Relaxed structures: R-3m CaCN2(01-12) on Fm-3m Rb2O(100)

6 cells of CaCN2(01-12) on 5 of Rb2O(100), with [01-1-1] along [01-3]; the film is strained by −1.4% and −3.6% in the plane and +3.5% along its normal. The learned potential PET-MAD placed the film on the substrate, for up to three pairs of terminations. DFT then relaxed up to 6 Å on each side of the interface, with the rest of the substrate held and the rest of the film rigid, and the same atoms of each slab alone.

The interface (42 C, 42 Ca, 84 N, 30 O and 60 Rb atoms), relaxed in r2SCAN+rVV10:
258
Lattice="4.7417 9.4834 0 -9.4834 4.7417 0 0 0 56" pbc="T T F"
Rb -7.096 4.761 7.323
Rb -2.354 4.761 7.323
Rb -7.096 9.502 7.323
Rb -2.355 9.502 7.323
Rb 2.387 9.502 7.323
O -2.378 2.385 8.8
O -7.12 7.127 8.8
O -2.378 7.127 8.8
O 2.364 7.127 8.8
O -2.378 11.868 8.8
Rb -4.747 2.374 10.176
Rb -0.005 2.374 10.176
Rb -4.747 7.116 10.176
Rb -0.005 7.116 10.176
Rb -4.747 11.857 10.176
Rb -7.116 4.746 10.63
Rb -2.375 4.746 10.63
Rb 2.367 4.746 10.63
Rb -2.375 9.488 10.63
Rb 2.367 9.488 10.63
O -0.006 0.003 12.167
O -4.748 4.745 12.167
O -0.006 4.745 12.167
O -4.748 9.486 12.167
O -0.006 9.486 12.167
Rb -4.742 2.371 13.814
Rb 0 2.371 13.814
Rb -7.113 4.742 13.814
Rb -2.371 4.742 13.814
Rb 2.371 4.742 13.814
Rb -4.742 7.113 13.814
Rb 0 7.113 13.814
Rb -2.371 9.483 13.814
Rb 2.371 9.483 13.814
Rb -4.742 11.854 13.814
O -2.371 2.371 15.49
O -7.113 7.113 15.49
O -2.371 7.113 15.49
O 2.371 7.113 15.49
O -2.371 11.854 15.49
Rb -4.742 2.371 17.167
Rb 0 2.371 17.167
Rb -7.113 4.742 17.167
Rb -2.371 4.742 17.167
Rb 2.371 4.742 17.167
Rb -4.742 7.113 17.167
Rb 0 7.113 17.167
Rb -2.371 9.483 17.167
Rb 2.371 9.483 17.167
Rb -4.742 11.854 17.167
O 0 0 18.843
O -4.742 4.742 18.843
O 0 4.742 18.843
O -4.742 9.483 18.843
O 0 9.483 18.843
Rb -4.742 2.371 20.52
Rb 0 2.371 20.52
Rb -7.113 4.742 20.52
Rb -2.371 4.742 20.52
Rb 2.371 4.742 20.52
Rb -4.742 7.113 20.52
Rb 0 7.113 20.52
Rb -2.371 9.483 20.52
Rb 2.371 9.483 20.52
Rb -4.742 11.854 20.52
O -2.35 2.372 22.184
O -7.039 7.087 22.17
O 2.212 7.095 22.231
O -2.406 11.854 22.181
O -2.32 7.149 22.319
Rb 0.03 2.163 23.736
Rb -4.723 2.506 23.683
Rb -4.65 7.039 23.732
Rb -4.944 11.816 23.686
Rb 2.27 4.589 23.884
Rb -0.094 7.289 23.958
Rb 2.292 9.501 24.047
Rb -7.066 4.719 24.072
Rb -2.474 9.624 24.133
Rb -2.203 4.665 24.394
O -4.739 13.996 25.349
O -0.081 9.875 25.387
O -4.691 4.885 25.604
O -5.086 9.729 25.641
O 0.161 3.952 25.803
Rb -3.938 11.956 26.77
Rb -5.032 7.403 26.914
Rb -4.448 2.5 26.987
Rb 1.665 5.562 27.037
Rb -0.359 1.568 27.093
N 1.723 10.301 29.634
N -1.468 11.843 29.625
N -4.581 13.406 29.629
N -0.625 5.542 29.733
N -3.852 7.112 29.737
N -6.94 8.655 29.651
C -2.51 1.811 30.121
C -5.696 3.348 30.12
C -8.844 4.929 30.119
Ca -2.882 5.008 30.093
C -6.459 9.67 30.124
Ca -0.53 9.712 30.062
Ca 0.285 3.45 30.183
Ca -6.065 6.537 30.231
C -0.12 6.553 30.175
C -3.329 8.114 30.183
Ca 2.652 8.198 30.165
Ca -3.676 11.309 30.238
N -1.99 2.825 30.6
N -5.169 4.349 30.617
N -8.362 5.959 30.605
N 0.399 7.584 30.621
N -2.797 9.133 30.636
N -5.978 10.708 30.593
N -2.757 5.269 32.521
N 2.792 8.423 32.549
N -0.385 10.022 32.494
N 0.416 3.675 32.568
N -5.932 6.825 32.585
N -3.56 11.576 32.589
Ca -1.88 3.084 33.059
Ca -5.024 4.64 33.069
C 0.89 4.659 33.121
Ca -8.212 6.226 33.081
C -2.269 6.237 33.092
C -5.438 7.807 33.127
Ca 0.495 7.838 33.06
Ca -2.652 9.389 33.073
C 3.266 9.402 33.114
Ca -5.843 10.967 33.073
C 0.101 10.982 33.081
C -3.066 12.556 33.134
N -1.001 0.9 33.673
N -4.152 2.462 33.665
N -7.312 4.054 33.673
N 1.367 5.647 33.668
N -1.779 7.208 33.661
N -4.945 8.791 33.665
N -1.639 3.462 35.463
N -4.8 5.042 35.463
N -7.961 6.623 35.463
N 0.732 8.203 35.463
N -2.429 9.784 35.463
N -5.59 11.364 35.463
Ca -0.838 1.282 36.068
Ca -3.999 2.863 36.068
Ca -7.16 4.444 36.068
C -1.235 4.445 36.071
C -4.396 6.025 36.071
Ca 1.533 6.024 36.068
C -7.558 7.606 36.071
Ca -1.628 7.605 36.068
Ca -4.789 9.185 36.068
C 1.135 9.187 36.071
C -2.026 10.767 36.071
C -5.187 12.348 36.071
N -0.83 5.427 36.678
N -3.991 7.008 36.678
N -7.152 8.588 36.678
N 1.541 10.169 36.678
N -1.62 11.75 36.678
N -4.782 13.33 36.678
N -0.609 1.569 38.484
N -3.77 3.15 38.484
N -6.931 4.731 38.484
N 1.762 6.311 38.484
N -1.399 7.892 38.484
N -4.561 9.472 38.484
C -0.206 2.553 39.092
C -3.367 4.133 39.092
C -6.528 5.714 39.092
Ca -0.598 5.713 39.089
Ca -3.759 7.293 39.089
C 2.165 7.294 39.092
Ca -6.92 8.874 39.089
C -0.996 8.875 39.092
C -4.157 10.456 39.092
Ca 1.773 10.454 39.089
Ca -1.388 12.035 39.089
Ca -4.55 13.615 39.089
N 0.199 3.535 39.699
N -2.962 5.116 39.699
N -6.123 6.696 39.699
N 2.57 8.277 39.699
N -0.591 9.857 39.699
N -3.752 11.438 39.699
N -0.37 6 41.505
N -3.531 7.58 41.505
N -6.692 9.161 41.505
N 2.001 10.741 41.505
N -1.16 12.322 41.505
N -4.321 13.902 41.505
C -2.337 2.241 42.112
C -5.498 3.822 42.112
Ca 0.432 3.82 42.11
C -8.659 5.402 42.112
Ca -2.73 5.401 42.11
Ca -5.891 6.981 42.11
C 0.034 6.983 42.112
C -3.127 8.563 42.112
Ca 2.802 8.562 42.11
C -6.289 10.144 42.112
Ca -0.359 10.143 42.11
Ca -3.52 11.723 42.11
N -1.932 3.224 42.719
N -5.093 4.804 42.719
N -8.254 6.385 42.719
N 0.439 7.965 42.719
N -2.722 9.546 42.719
N -5.883 11.127 42.719
N 0.591 4.21 44.526
N -2.571 5.79 44.526
N -5.732 7.371 44.526
N 2.961 8.951 44.526
N -0.2 10.532 44.526
N -3.361 12.113 44.526
Ca -1.692 3.61 45.134
Ca -4.853 5.19 45.134
C 1.072 5.187 45.084
Ca -8.014 6.771 45.134
C -2.089 6.768 45.084
C -5.25 8.348 45.084
Ca 0.679 8.351 45.134
Ca -2.483 9.932 45.134
C 3.443 9.929 45.084
Ca -5.644 11.512 45.134
C 0.282 11.509 45.084
C -2.879 13.09 45.084
N -0.816 1.419 45.643
N -3.977 3 45.643
N -7.138 4.58 45.643
N 1.555 6.161 45.643
N -1.606 7.741 45.643
N -4.768 9.322 45.643
N -1.552 3.885 47.615
N -4.713 5.466 47.615
N -7.874 7.046 47.615
N 0.819 8.627 47.615
N -2.342 10.207 47.615
N -5.503 11.788 47.615
Ca -0.683 1.683 48.024
Ca -3.844 3.263 48.024
Ca -7.005 4.844 48.024
Ca 1.688 6.424 48.024
Ca -1.473 8.005 48.024
Ca -4.634 9.585 48.024
C -1.049 4.906 48.103
C -4.21 6.487 48.103
C -7.371 8.067 48.103
C 1.322 9.648 48.103
C -1.839 11.228 48.103
C -5 12.809 48.103
N -0.549 5.909 48.57
N -3.71 7.489 48.57
N -6.872 9.07 48.57
N 1.822 10.65 48.57
N -1.34 12.231 48.57
N -4.501 13.811 48.57

The strained slab of R-3m CaCN2(01-12) alone (42 C, 42 Ca and 84 N atoms), relaxed in r2SCAN+rVV10:
168
Lattice="4.7417 9.4834 0 -9.4834 4.7417 0 0 0 32" pbc="T T F"
N -0.672 5.482 6.56
N -3.833 7.062 6.56
N -6.994 8.643 6.56
N 1.699 10.223 6.56
N -1.462 11.804 6.56
N -4.623 13.384 6.56
C -2.54 1.744 7.027
C -5.701 3.325 7.027
C -8.862 4.906 7.027
C -0.169 6.486 7.027
C -3.33 8.067 7.027
C -6.491 9.647 7.027
Ca 0.258 3.389 7.081
Ca -2.903 4.969 7.081
Ca -6.064 6.55 7.081
Ca 2.629 8.13 7.081
Ca -0.533 9.711 7.081
Ca -3.694 11.291 7.081
N -2.028 2.768 7.501
N -5.189 4.348 7.501
N -8.35 5.929 7.501
N 0.343 7.509 7.501
N -2.818 9.09 7.501
N -5.98 10.67 7.501
N 0.385 3.639 9.459
N -2.776 5.219 9.459
N -5.938 6.8 9.459
N 2.755 8.38 9.458
N -0.406 9.961 9.458
N -3.567 11.541 9.458
Ca -1.898 3.028 9.967
Ca -5.059 4.609 9.967
C 0.871 4.615 10.017
Ca -8.22 6.189 9.967
C -2.29 6.196 10.017
C -5.451 7.776 10.017
Ca 0.473 7.77 9.967
Ca -2.688 9.35 9.967
C 3.242 9.357 10.017
Ca -5.849 10.931 9.967
C 0.081 10.938 10.017
C -3.08 12.518 10.017
N -1.013 0.852 10.571
N -4.174 2.433 10.571
N -7.335 4.013 10.571
N 1.358 5.594 10.571
N -1.803 7.175 10.571
N -4.964 8.755 10.571
N -1.657 3.418 12.372
N -4.819 4.999 12.372
N -7.98 6.579 12.372
N 0.713 8.16 12.372
N -2.448 9.74 12.372
N -5.609 11.321 12.372
Ca -0.856 1.239 12.977
Ca -4.017 2.819 12.977
Ca -7.178 4.4 12.977
C -1.254 4.401 12.979
C -4.415 5.982 12.979
Ca 1.515 5.981 12.977
C -7.576 7.562 12.979
Ca -1.646 7.561 12.977
Ca -4.808 9.142 12.977
C 1.117 9.143 12.979
C -2.044 10.724 12.979
C -5.205 12.304 12.979
N -0.849 5.384 13.586
N -4.01 6.964 13.586
N -7.171 8.545 13.586
N 1.522 10.126 13.586
N -1.639 11.706 13.586
N -4.8 13.287 13.586
N -0.628 1.526 15.393
N -3.789 3.107 15.393
N -6.95 4.687 15.393
N 1.743 6.268 15.393
N -1.418 7.848 15.393
N -4.579 9.429 15.393
C -0.224 2.509 16
C -3.385 4.09 16
C -6.547 5.67 16
Ca -0.617 5.669 15.998
Ca -3.778 7.25 15.998
C 2.146 7.251 16
Ca -6.939 8.83 15.998
C -1.015 8.831 16
C -4.176 10.412 16
Ca 1.754 10.411 15.998
Ca -1.407 11.991 15.998
Ca -4.568 13.572 15.998
N 0.181 3.492 16.607
N -2.98 5.072 16.607
N -6.141 6.653 16.607
N 2.552 8.233 16.607
N -0.609 9.814 16.607
N -3.771 11.395 16.607
N -0.388 5.956 18.413
N -3.55 7.537 18.413
N -6.711 9.117 18.413
N 1.982 10.698 18.413
N -1.179 12.278 18.413
N -4.34 13.859 18.413
C -2.356 2.198 19.021
C -5.517 3.778 19.021
Ca 0.413 3.777 19.019
C -8.678 5.359 19.021
Ca -2.748 5.357 19.019
Ca -5.909 6.938 19.019
C 0.015 6.939 19.021
C -3.146 8.52 19.021
Ca 2.784 8.519 19.019
C -6.307 10.101 19.021
Ca -0.377 10.099 19.019
Ca -3.538 11.68 19.019
N -1.951 3.18 19.628
N -5.112 4.761 19.628
N -8.273 6.341 19.628
N 0.42 7.922 19.628
N -2.741 9.502 19.628
N -5.902 11.083 19.628
N 0.572 4.166 21.435
N -2.589 5.747 21.435
N -5.75 7.327 21.435
N 2.943 8.908 21.435
N -0.218 10.489 21.435
N -3.38 12.069 21.435
Ca -1.711 3.566 22.043
Ca -4.872 5.147 22.043
C 1.054 5.144 21.992
Ca -8.033 6.727 22.043
C -2.108 6.724 21.992
C -5.269 8.305 21.992
Ca 0.66 8.308 22.043
Ca -2.501 9.889 22.043
C 3.424 9.885 21.992
Ca -5.662 11.469 22.043
C 0.263 11.466 21.992
C -2.898 13.046 21.992
N -0.835 1.376 22.552
N -3.996 2.956 22.552
N -7.157 4.537 22.552
N 1.536 6.117 22.552
N -1.625 7.698 22.552
N -4.786 9.278 22.552
N -1.57 3.842 24.523
N -4.731 5.422 24.523
N -7.893 7.003 24.523
N 0.8 8.583 24.523
N -2.361 10.164 24.523
N -5.522 11.745 24.523
Ca -0.701 1.639 24.933
Ca -3.862 3.22 24.933
Ca -7.023 4.8 24.933
Ca 1.67 6.381 24.933
Ca -1.491 7.961 24.933
Ca -4.653 9.542 24.933
C -1.067 4.862 25.012
C -4.229 6.443 25.012
C -7.39 8.024 25.012
C 1.303 9.604 25.012
C -1.858 11.185 25.012
C -5.019 12.765 25.012
N -0.568 5.865 25.479
N -3.729 7.446 25.479
N -6.89 9.026 25.479
N 1.803 10.607 25.479
N -1.358 12.187 25.479
N -4.519 13.768 25.479
